Relaxed surfaces of GdTi4Fe5 (P4/m)

Miller indices refer to the conventional cell with roughly a = 6.8 Å, c = 3.1 Å. A slab's termination, or an adsorbate's site, needn't be the most stable one. Unless it was free, the lattice is the bulk crystal's, which may come from another functional.

A (100) slab (20 Fe, 4 Gd and 16 Ti atoms, net moment 9.5 μB), relaxed in r2SCAN:
40
Lattice="6.1592 0 0 0 6.9886 0 0 0 29.3572" pbc="T T F"
Gd 0 0.004 7.742
Fe 1.606 4.692 8.697
Fe 4.553 4.692 8.697
Ti 3.08 2.72 9.173
Ti 0 2.783 9.243
Fe 1.582 0.679 9.938
Fe 4.578 0.679 9.938
Ti 0 5.532 10.546
Ti 3.08 5.556 10.508
Fe 1.551 3.427 11.19
Fe 4.608 3.427 11.19
Ti 3.08 1.38 11.835
Ti 0 1.393 11.897
Fe 1.516 6.193 12.389
Fe 4.644 6.193 12.389
Ti 3.08 4.125 13.232
Ti 0 4.142 13.27
Fe 1.53 2.297 13.896
Fe 4.629 2.297 13.896
Gd 3.08 6.986 14.638
Gd 0 0.003 14.72
Fe 1.549 4.692 15.462
Fe 4.61 4.692 15.462
Ti 3.08 2.847 16.087
Ti 0 2.863 16.126
Fe 1.564 0.796 16.968
Fe 4.595 0.796 16.968
Ti 0 5.609 17.522
Ti 3.08 5.596 17.46
Fe 1.529 3.562 18.167
Fe 4.63 3.562 18.167
Ti 0 1.432 18.85
Ti 3.08 1.457 18.811
Fe 1.498 6.31 19.419
Fe 4.661 6.31 19.419
Ti 3.08 4.206 20.115
Ti 0 4.268 20.184
Fe 1.473 2.297 20.66
Fe 4.686 2.297 20.66
Gd 3.08 6.984 21.615

A (100) slab (10 Fe, 2 Gd and 8 Ti atoms, net moment 4.9 μB), relaxed in r2SCAN with the first 8 atoms held:
20
Lattice="3.0796 0 0 0 6.9886 0 0 0 28.5775" pbc="T T F"
Ti 0 1.435 11.839
Fe 1.54 6.209 12.357
Ti 0 4.149 13.244
Fe 1.54 2.322 13.899
Gd 0 0 14.679
Fe 1.54 4.667 15.458
Ti 0 2.839 16.114
Fe 1.54 0.78 17
Gd 0 6.953 7.595
Fe 1.54 4.806 8.617
Ti 0 2.876 9.231
Fe 1.54 0.752 9.89
Ti 0 5.611 10.532
Fe 1.54 3.489 11.194
Ti 0 5.598 17.511
Fe 1.54 3.554 18.214
Ti 0 1.429 18.841
Fe 1.54 6.305 19.526
Ti 0 4.207 20.161
Fe 1.54 2.096 20.695

A (101) slab (20 Fe, 4 Gd and 16 Ti atoms, net moment 10.3 μB), relaxed in r2SCAN:
40
Lattice="6.9886 0 0 0 7.6371 0 0 0 26.1241" pbc="T T F"
Fe 1.463 5.366 7.751
Ti 5.6 3.998 7.959
Gd 0.098 0.99 8.361
Ti 2.83 2.75 8.525
Fe 6.226 6.104 8.637
Fe 3.56 5.047 9.039
Fe 0.763 3.911 9.373
Ti 4.125 7.536 9.468
Fe 4.747 2.555 9.881
Ti 1.459 6.316 10.107
Fe 2.266 1.18 10.491
Ti 5.556 5.056 10.698
Fe 6.193 7.403 11.045
Ti 2.833 3.799 11.224
Gd 6.977 2.39 11.56
Fe 3.501 6.331 11.688
Ti 4.13 1.173 12.207
Fe 0.772 5.185 12.203
Fe 4.732 3.805 12.8
Ti 1.434 7.511 12.792
Fe 2.256 2.404 13.324
Ti 5.555 6.336 13.332
Fe 6.217 1.024 13.921
Ti 2.858 5.037 13.917
Fe 3.487 7.515 14.436
Gd 0.012 3.819 14.564
Ti 4.155 2.41 14.9
Fe 0.796 6.444 15.079
Ti 1.433 1.154 15.426
Fe 4.723 5.03 15.633
Ti 5.53 7.53 16.017
Fe 2.242 3.654 16.243
Ti 2.863 6.31 16.656
Fe 6.226 2.298 16.751
Fe 3.428 1.162 17.085
Fe 0.763 0.105 17.487
Ti 4.158 3.459 17.599
Gd 6.891 5.22 17.763
Ti 1.388 2.212 18.165
Fe 5.526 0.843 18.373

A (120) slab (40 Fe, 8 Gd and 32 Ti atoms, net moment 19.6 μB), relaxed in r2SCAN:
80
Lattice="3.0796 0 0 0 31.2541 0 0 0 27.8816" pbc="T T F"
Fe 1.54 26.44 8.103
Ti 0 28.775 8.13
Ti 0 13.503 8.174
Fe 1.54 30.917 8.603
Ti 0 1.803 8.715
Fe 1.54 15.489 8.651
Ti 0 17.577 8.807
Gd 0 6.246 8.882
Gd 0 21.961 8.99
Fe 1.54 3.757 9.139
Fe 1.54 19.496 9.299
Fe 1.54 8.582 9.717
Ti 0 10.547 9.726
Fe 1.54 24.277 9.741
Fe 1.54 12.98 9.872
Ti 0 26.23 10.027
Fe 1.54 28.506 9.959
Ti 0 15.171 10.62
Ti 0 30.681 10.554
Fe 1.54 1.568 10.818
Fe 1.54 17.284 10.927
Ti 0 3.74 11.146
Ti 0 19.437 11.286
Fe 1.54 5.939 11.404
Fe 1.54 21.605 11.541
Ti 0 8.091 11.717
Ti 0 23.703 11.864
Fe 1.54 10.068 11.976
Gd 0 12.468 12.24
Fe 1.54 25.665 12.213
Gd 0 28.124 12.433
Fe 1.54 14.91 12.72
Fe 1.54 30.551 12.728
Ti 0 1.247 12.966
Fe 1.54 3.506 13.096
Ti 0 16.923 13.064
Fe 1.54 19.15 13.262
Ti 0 5.704 13.519
Ti 0 21.326 13.685
Fe 1.54 7.825 13.871
Fe 1.54 23.429 14.011
Ti 0 9.928 14.197
Ti 0 25.55 14.363
Fe 1.54 12.104 14.62
Ti 0 14.331 14.818
Fe 1.54 27.748 14.785
Ti 0 30.007 14.916
Fe 1.54 0.703 15.154
Fe 1.54 16.344 15.162
Gd 0 3.13 15.448
Gd 0 18.786 15.641
Fe 1.54 5.589 15.668
Fe 1.54 21.186 15.906
Ti 0 7.551 16.018
Ti 0 23.163 16.164
Fe 1.54 9.649 16.341
Fe 1.54 25.315 16.478
Ti 0 11.817 16.595
Ti 0 27.514 16.735
Fe 1.54 13.97 16.955
Fe 1.54 29.686 17.063
Ti 0 0.573 17.328
Ti 0 16.083 17.262
Fe 1.54 2.748 17.922
Ti 0 5.024 17.855
Fe 1.54 18.274 18.009
Fe 1.54 6.977 18.14
Ti 0 20.707 18.156
Fe 1.54 22.672 18.165
Fe 1.54 11.758 18.582
Fe 1.54 27.497 18.743
Gd 0 9.293 18.892
Gd 0 25.008 18.999
Ti 0 13.677 19.075
Fe 1.54 15.765 19.231
Ti 0 29.451 19.166
Fe 1.54 0.337 19.279
Ti 0 17.751 19.708
Ti 0 2.479 19.752
Fe 1.54 4.814 19.779

A (211) slab (25 Fe, 5 Gd and 20 Ti atoms, net moment 12.1 μB), relaxed in r2SCAN:
50
Lattice="7.6371 0 0 -2.4837 8.9782 0 0 0 24.3973" pbc="T T F"
Gd 3.987 5.161 7.27
Fe 0.979 6.02 7.816
Ti 6.437 1.877 7.867
Fe 4.071 8.389 7.863
Ti 1.264 8.954 7.854
Fe 1.282 0.832 8.034
Ti 1.372 3.402 7.982
Ti -1.247 7.156 7.99
Fe 3.814 2.428 8.147
Fe -1.001 4.503 8.113
Fe 5.259 1.004 9.817
Gd 2.715 6.985 9.852
Fe -0.041 7.974 9.909
Fe 0.066 2.626 10.032
Fe 2.62 4.199 10.024
Ti 2.578 1.71 10.101
Ti 5.187 3.544 10.054
Ti 0.083 5.25 10.129
Fe 5.345 6.128 10.074
Ti -2.403 8.935 10.101
Fe 3.96 2.732 12.125
Fe 1.201 0.813 12.165
Ti 6.501 1.716 12.181
Ti 1.367 3.486 12.211
Fe -1.149 4.357 12.199
Ti 3.972 5.227 12.186
Ti -1.162 6.997 12.216
Fe 4.138 7.9 12.232
Gd 1.428 8.846 12.199
Fe 1.379 5.981 12.273
Fe -0.006 2.585 14.323
Ti 5.256 3.463 14.268
Ti 0.153 5.17 14.343
Ti 2.761 7.003 14.297
Ti -2.378 8.757 14.297
Fe 2.72 4.514 14.373
Fe 5.273 6.087 14.366
Fe 5.38 0.739 14.488
Gd 2.625 1.728 14.545
Fe 0.08 7.71 14.58
Fe 1.526 6.285 16.25
Fe 6.341 4.21 16.285
Ti 6.587 1.557 16.407
Ti 3.967 5.312 16.416
Fe 4.057 7.881 16.364
Fe 1.268 0.324 16.535
Ti -1.098 6.836 16.53
Ti 1.592 8.737 16.543
Fe 4.36 2.693 16.581
Gd 1.353 3.552 17.127

A (111) slab (40 Fe, 8 Gd and 32 Ti atoms, net moment 20.2 μB), relaxed in r2SCAN:
80
Lattice="7.6371 0 0 -2.4837 15.0709 0 0 0 25.8345" pbc="T T F"
Fe 0.346 12.725 8.054
Ti 6.367 6.307 8.22
Gd 3.845 10.126 8.231
Ti 5.296 13.818 8.22
Gd 5.237 2.11 8.471
Fe 2.564 14.093 8.521
Ti 1.261 7.995 8.613
Ti 2.644 0.178 8.67
Fe 3.974 7.295 8.702
Fe -1.222 8.714 8.991
Fe 0.285 1.244 9.051
Fe 2.273 2.755 9.177
Fe 1.089 10.509 9.236
Ti -1.196 11.356 9.628
Ti 0.018 3.853 9.677
Fe 5.254 4.95 9.784
Fe 4.042 12.503 9.765
Ti 2.581 5.553 10.012
Fe 0.076 6.44 10.297
Ti 1.338 13.011 10.265
Fe -1.168 13.937 10.348
Ti 3.936 14.838 10.639
Ti 5.226 7.259 10.738
Fe 2.599 7.92 10.674
Fe 3.872 0.411 10.813
Ti 1.338 1.397 11.196
Ti 0.057 8.935 11.174
Fe 5.38 9.776 11.34
Fe 6.58 2.25 11.359
Gd 3.952 3.154 11.501
Gd 2.752 10.623 11.527
Fe 1.201 4.1 11.779
Fe -0.079 11.557 11.854
Ti 6.508 4.924 12.18
Ti 5.254 12.481 12.154
Fe 3.908 5.912 12.355
Fe 2.766 13.464 12.427
Ti 1.353 6.607 12.641
Ti 0.144 14.189 12.677
Fe -1.139 7.456 12.93
Fe -2.401 14.992 12.904
Ti 5.228 0.77 13.193
Ti 3.953 8.259 13.158
Fe 1.332 8.984 13.408
Fe 2.673 1.466 13.48
Ti 0.073 2.454 13.654
Ti -1.157 9.968 13.68
Fe 4.177 10.891 13.981
Fe 5.38 3.278 14.055
Gd 2.629 4.224 14.334
Gd 1.346 11.826 14.308
Fe 0.001 5.127 14.475
Fe -1.283 12.672 14.495
Ti 5.243 5.981 14.639
Ti 4.041 13.513 14.661
Fe 2.709 6.966 15.022
Ti 1.355 0.118 15.096
Ti 0.162 7.61 15.195
Fe 1.498 14.528 15.161
Fe 6.505 0.938 15.537
Fe 5.265 8.511 15.486
Ti 2.76 9.437 15.57
Ti 4 1.825 15.822
Fe 1.328 2.427 16.051
Fe 0.056 9.946 16.069
Ti 6.563 3.525 16.158
Ti 5.294 11.092 16.207
Fe 3.008 11.939 16.599
Fe 4.309 4.623 16.657
Fe 6.296 6.134 16.784
Fe 5.319 13.734 16.843
Fe 2.607 0.082 17.132
Ti 3.937 7.199 17.164
Ti 2.836 14.453 17.222
Fe 1.533 8.355 17.314
Gd 1.345 5.267 17.363
Ti 0.215 1.071 17.615
Ti -1.198 8.63 17.615
Gd 0.252 12.323 17.603
Fe 3.752 9.724 17.78

A (001) slab (20 Fe, 4 Gd and 16 Ti atoms, net moment 7 μB), relaxed in r2SCAN with the first 20 atoms held:
40
Lattice="6.9886 0 0 0 6.9886 0 0 0 26.1587" pbc="T T F"
Gd 0 0 10.77
Ti 2.839 1.435 10.77
Ti 5.554 2.839 10.77
Ti 1.435 4.149 10.77
Ti 4.149 5.554 10.77
Fe 4.667 0.78 12.309
Fe 0.78 2.322 12.309
Fe 3.494 3.494 12.309
Fe 6.209 4.667 12.309
Fe 2.322 6.209 12.309
Gd 0 0 13.849
Ti 2.839 1.435 13.849
Ti 5.554 2.839 13.849
Ti 1.435 4.149 13.849
Ti 4.149 5.554 13.849
Fe 4.667 0.78 15.389
Fe 0.78 2.322 15.389
Fe 3.494 3.494 15.389
Fe 6.209 4.667 15.389
Fe 2.322 6.209 15.389
Gd 0 0 7.333
Ti 2.913 1.421 7.933
Ti 5.567 2.913 7.933
Ti 1.421 4.076 7.933
Ti 4.076 5.567 7.933
Fe 4.778 0.762 9.163
Fe 0.762 2.211 9.163
Fe 3.494 3.494 9.243
Fe 6.227 4.778 9.163
Fe 2.211 6.227 9.163
Ti 2.755 1.426 16.854
Ti 5.563 2.755 16.854
Ti 1.426 4.234 16.854
Ti 4.234 5.563 16.854
Gd 0 0 17.252
Fe 3.494 3.494 18.335
Fe 4.459 0.884 18.41
Fe 0.884 2.529 18.41
Fe 6.105 4.459 18.41
Fe 2.529 6.105 18.41

A (130) slab (25 Fe, 5 Gd and 20 Ti atoms, net moment 11.4 μB), relaxed in r2SCAN with the first 20 atoms held:
50
Lattice="3.0796 0 0 0 22.1 0 0 0 26.4244" pbc="T T F"
Fe 1.54 4.414 11.871
Fe 1.54 0.239 12.104
Ti 0 2.18 12.061
Ti 0 6.679 12.08
Fe 1.54 8.84 12.11
Ti 0 11.001 12.14
Fe 1.54 17.441 12.116
Gd 0 19.89 12.11
Ti 0 15.5 12.159
Fe 1.54 13.266 12.349
Fe 1.54 11.044 14.081
Fe 1.54 1.971 14.326
Gd 0 4.42 14.32
Fe 1.54 6.869 14.314
Ti 0 8.81 14.271
Ti 0 13.309 14.29
Fe 1.54 15.47 14.32
Ti 0 17.631 14.35
Ti 0 0.03 14.369
Fe 1.54 19.895 14.559
Gd 0 6.54 7.532
Ti 0 19.984 7.74
Ti 0 2.194 7.78
Fe 1.54 0.062 7.946
Fe 1.54 4.197 7.94
Fe 1.54 17.669 7.983
Fe 1.54 19.934 9.6
Gd 0 13.273 9.671
Ti 0 0.069 9.914
Fe 1.54 2.205 9.898
Ti 0 17.689 9.923
Ti 0 4.4 9.955
Fe 1.54 6.638 9.989
Ti 0 8.826 10.013
Fe 1.54 15.708 9.956
Fe 1.54 10.824 10.119
Fe 1.54 8.666 16.319
Fe 1.54 13.515 16.295
Ti 0 2.11 16.467
Ti 0 15.505 16.483
Fe 1.54 17.682 16.476
Ti 0 19.867 16.488
Fe 1.54 22.044 16.54
Ti 0 6.696 16.574
Gd 0 11.074 16.748
Fe 1.54 4.356 16.78
Fe 1.54 2.084 18.473
Fe 1.54 19.872 18.455
Ti 0 4.136 18.568
Ti 0 22.078 18.58

A (132) slab (45 Fe, 9 Gd and 36 Ti atoms, net moment 19.9 μB), relaxed in r2SCAN:
90
Lattice="10.3521 0 0 -1.8323 11.5005 0 0 0 25.7604" pbc="T T F"
Gd 2.956 7.945 7.481
Fe 1.35 10.404 7.879
Fe 6.639 0.624 8.026
Ti 1.641 1.023 8.034
Ti 5.348 3.275 7.962
Fe 1.209 3.632 7.978
Ti -0.679 5.853 8.027
Ti 6.814 10.294 8.077
Fe 4.401 5.598 8.215
Fe 8.063 7.874 8.161
Gd 8.62 2.853 8.507
Fe 6.961 5.521 8.829
Ti -0.877 9.836 9.132
Fe 4.498 10.01 9.103
Ti 4.526 0.698 9.209
Fe 3.265 3.055 9.186
Fe 0.409 7.562 9.163
Ti 5.706 7.647 9.235
Fe 9.923 0.546 9.325
Ti 2.033 5.434 9.313
Fe 2.21 0.457 10.24
Fe 5.945 2.489 10.17
Fe -0.224 4.993 10.268
Ti 7.548 0.304 10.417
Ti 0.972 2.673 10.385
Fe 3.507 7.117 10.432
Ti 8.549 7.251 10.449
Gd 2.022 9.418 10.361
Fe 7.128 9.532 10.376
Ti 4.748 4.931 10.465
Gd 7.634 4.444 11.478
Fe 5.397 0.035 11.648
Fe 9.075 2.071 11.591
Ti 3.811 2.291 11.637
Fe 6.145 6.97 11.597
Fe -0.556 9.017 11.638
Ti 8.51 11.395 11.642
Fe 2.422 4.542 11.662
Ti 1.014 6.763 11.718
Ti 4.864 9.126 11.7
Fe 1.382 1.97 12.746
Ti 6.647 1.78 12.859
Fe 5.115 4.043 12.867
Ti 0.112 4.105 12.868
Ti 3.828 6.419 12.892
Fe 9.176 6.48 12.893
Ti 7.644 8.744 12.901
Gd 1.053 11.012 12.88
Fe 6.229 11.012 12.88
Fe 2.557 8.553 13.014
Ti 2.925 3.761 14.042
Ti 9.427 1.397 14.06
Fe 4.495 1.506 14.122
Fe 1.517 5.981 14.099
Ti 0.128 8.233 14.123
Fe -1.458 10.488 14.113
Ti 3.949 10.629 14.119
Fe 8.146 3.554 14.163
Fe 5.216 8.453 14.17
Gd 6.657 6.08 14.283
Ti 5.743 3.273 15.311
Fe 0.432 3.407 15.329
Ti -0.809 5.593 15.295
Ti 6.743 10.219 15.343
Fe 7.163 0.992 15.385
Gd 1.917 1.105 15.4
Ti 2.967 7.85 15.376
Fe 4.163 5.53 15.492
Fe 1.729 10.066 15.52
Fe 8.347 8.035 15.59
Ti 1.906 5.089 16.447
Fe 4.368 9.978 16.436
Ti 8.585 2.877 16.526
Ti 4.816 0.687 16.628
Fe 3.53 2.961 16.598
Fe 0.674 7.468 16.575
Ti -0.587 9.826 16.552
Fe 9.793 0.514 16.657
Fe 7.331 5.002 16.932
Gd 5.671 7.67 17.254
Fe -0.462 4.925 17.546
Fe 6.228 2.649 17.6
Ti 7.477 0.23 17.684
Ti 4.618 4.671 17.734
Ti 2.298 9.5 17.727
Fe 7.652 9.9 17.735
Fe 2.73 6.892 17.782
Ti 8.943 7.248 17.798
Fe 2.589 0.12 17.882
Gd 0.983 2.579 18.279

A (001) slab (40 Fe, 8 Gd and 32 Ti atoms, net moment 17 μB), relaxed in r2SCAN:
80
Lattice="6.9886 0 0 0 13.9772 0 0 0 27.6985" pbc="T T F"
Fe 4.519 8.148 7.744
Fe 2.47 12.817 7.744
Fe 0.841 9.517 7.88
Fe 3.494 10.483 7.909
Fe 6.148 11.449 7.88
Gd 6.943 0.134 8.781
Gd 0.046 6.854 8.781
Ti 2.922 1.268 9.405
Ti 4.067 5.721 9.405
Ti 2.771 8.494 9.419
Ti 5.602 9.705 9.391
Ti 1.387 11.261 9.391
Ti 4.218 12.472 9.419
Ti 5.499 2.971 9.51
Ti 1.49 4.017 9.51
Fe 4.755 0.818 10.744
Fe 2.234 6.171 10.744
Fe 0.771 2.233 10.75
Fe 3.494 3.494 10.83
Fe 6.217 4.755 10.75
Fe 4.725 7.684 10.773
Fe 0.752 9.229 10.772
Fe 6.237 11.737 10.772
Fe 2.264 13.282 10.773
Fe 3.494 10.483 10.888
Gd 6.982 0.027 12.214
Gd 0.007 6.962 12.214
Ti 2.854 1.432 12.343
Ti 4.135 5.557 12.343
Ti 5.564 2.868 12.375
Ti 1.425 4.12 12.375
Ti 2.832 8.402 12.363
Ti 5.568 9.81 12.35
Ti 1.42 11.155 12.35
Ti 4.156 12.564 12.363
Fe 4.72 0.774 13.844
Fe 3.494 3.494 13.845
Fe 2.269 6.214 13.844
Fe 0.769 9.25 13.834
Fe 6.22 11.716 13.834
Fe 0.769 2.262 13.865
Fe 6.22 4.727 13.865
Fe 4.72 7.763 13.855
Fe 3.494 10.483 13.853
Fe 2.269 13.203 13.855
Ti 2.832 1.414 15.335
Ti 5.568 2.822 15.348
Ti 1.42 4.167 15.348
Ti 4.156 5.575 15.335
Ti 5.564 9.857 15.323
Ti 1.425 11.109 15.323
Ti 2.854 8.42 15.355
Ti 4.135 12.545 15.355
Gd 6.982 7.015 15.484
Gd 0.007 13.951 15.484
Fe 3.494 3.494 16.81
Fe 4.725 0.696 16.925
Fe 0.752 2.24 16.927
Fe 6.237 4.749 16.927
Fe 2.264 6.293 16.925
Fe 0.771 9.222 16.948
Fe 3.494 10.483 16.868
Fe 6.217 11.744 16.948
Fe 4.755 7.806 16.954
Fe 2.234 13.159 16.954
Ti 5.499 9.96 18.189
Ti 1.49 11.006 18.189
Ti 2.771 1.506 18.28
Ti 5.602 2.717 18.307
Ti 1.387 4.272 18.307
Ti 4.218 5.483 18.28
Ti 2.922 8.257 18.294
Ti 4.067 12.709 18.294
Gd 6.943 7.123 18.917
Gd 0.046 13.843 18.917
Fe 0.841 2.528 19.819
Fe 3.494 3.494 19.789
Fe 6.148 4.46 19.819
Fe 4.519 1.16 19.955
Fe 2.47 5.829 19.955
